Relaxed crystal structures

LaTiF7 (Pmmn), relaxed in r2SCAN+rVV10:
{"group": "Pmmn", "origin": 2, "cell": {"a": 3.94, "b": 6.527, "c": 8.803}, "sites": [["La", "2a", 0.25, 0.25, 0.0821], ["Ti", "2b", 0.25, 0.75, 0.351], ["F", "2a", 0.25, 0.25, 0.6527], ["F", "2b", 0.25, 0.75, 0.1303], ["F", "2b", 0.25, 0.75, 0.5502], ["F", "4e", 0.25, 0.0298, 0.3235], ["F", "4e", 0.25, 0.5349, 0.8941]]}

LaVF7 (Pmmn), relaxed in r2SCAN+rVV10:
{"group": "Pmmn", "origin": 2, "cell": {"a": 3.921, "b": 6.478, "c": 8.897}, "sites": [["La", "2a", 0.25, 0.25, 0.0887], ["V", "2b", 0.25, 0.75, 0.3458], ["F", "2a", 0.25, 0.25, 0.6572], ["F", "2b", 0.25, 0.75, 0.1368], ["F", "2b", 0.25, 0.75, 0.5371], ["F", "4e", 0.25, 0.034, 0.3215], ["F", "4e", 0.25, 0.5346, 0.8982]]}

LaSnF7 (Pmmn), relaxed in r2SCAN+rVV10:
{"group": "Pmmn", "origin": 2, "cell": {"a": 4.066, "b": 6.466, "c": 9.377}, "sites": [["La", "2a", 0.25, 0.25, 0.0809], ["Sn", "2b", 0.25, 0.75, 0.3367], ["F", "2a", 0.25, 0.25, 0.6682], ["F", "2b", 0.25, 0.75, 0.1248], ["F", "2b", 0.25, 0.75, 0.5381], ["F", "4e", 0.25, 0.0489, 0.3073], ["F", "4e", 0.25, 0.5349, 0.9023]]}

LaNbF7 (Pmmn), relaxed in r2SCAN+rVV10:
{"group": "Pmmn", "origin": 2, "cell": {"a": 4.083, "b": 6.519, "c": 9.245}, "sites": [["La", "2a", 0.25, 0.25, 0.081], ["Nb", "2b", 0.25, 0.75, 0.3455], ["F", "2a", 0.25, 0.25, 0.6557], ["F", "2b", 0.25, 0.75, 0.1305], ["F", "2b", 0.25, 0.75, 0.545], ["F", "4e", 0.25, 0.0502, 0.3066], ["F", "4e", 0.25, 0.5355, 0.9026]]}

LaZrF7 (Pmmn), relaxed in r2SCAN+rVV10:
{"group": "Pmmn", "origin": 2, "cell": {"a": 4.115, "b": 6.476, "c": 9.539}, "sites": [["La", "2a", 0.25, 0.25, 0.0737], ["Zr", "2b", 0.25, 0.75, 0.3379], ["F", "2a", 0.25, 0.25, 0.6618], ["F", "2b", 0.25, 0.75, 0.1198], ["F", "2b", 0.25, 0.75, 0.5384], ["F", "4e", 0.25, 0.0507, 0.298], ["F", "4e", 0.25, 0.5336, 0.9018]]}

LaSnF7 (Pmmn), relaxed in r2SCAN:
{"group": "Pmmn", "origin": 2, "cell": {"a": 4.075, "b": 6.477, "c": 9.824}, "sites": [["La", "2a", 0.25, 0.25, 0.078], ["Sn", "2b", 0.25, 0.75, 0.3249], ["F", "2a", 0.25, 0.25, 0.6806], ["F", "2b", 0.25, 0.75, 0.1224], ["F", "2b", 0.25, 0.75, 0.5172], ["F", "4e", 0.25, 0.049, 0.2955], ["F", "4e", 0.25, 0.5362, 0.9077]]}

LaMoF7 (Pmmn), relaxed in r2SCAN+rVV10:
{"group": "Pmmn", "origin": 2, "cell": {"a": 4.044, "b": 6.465, "c": 9.239}, "sites": [["La", "2a", 0.25, 0.25, 0.0758], ["Mo", "2b", 0.25, 0.75, 0.3433], ["F", "2a", 0.25, 0.25, 0.6554], ["F", "2b", 0.25, 0.75, 0.1247], ["F", "2b", 0.25, 0.75, 0.5434], ["F", "4e", 0.25, 0.0434, 0.3081], ["F", "4e", 0.25, 0.5348, 0.8994]]}

BaZrF6 (Cmme), relaxed in r2SCAN+rVV10:
{"group": "Cmme", "cell": {"a": 7.562, "b": 11.653, "c": 5.311}, "sites": [["Ba", "4g", 0, 0.25, 0.4277], ["Zr", "4a", 0.25, 0, 0], ["F", "8m", 0, 0.0598, 0.1727], ["F", "16o", 0.3086, 0.1287, 0.2462]]}
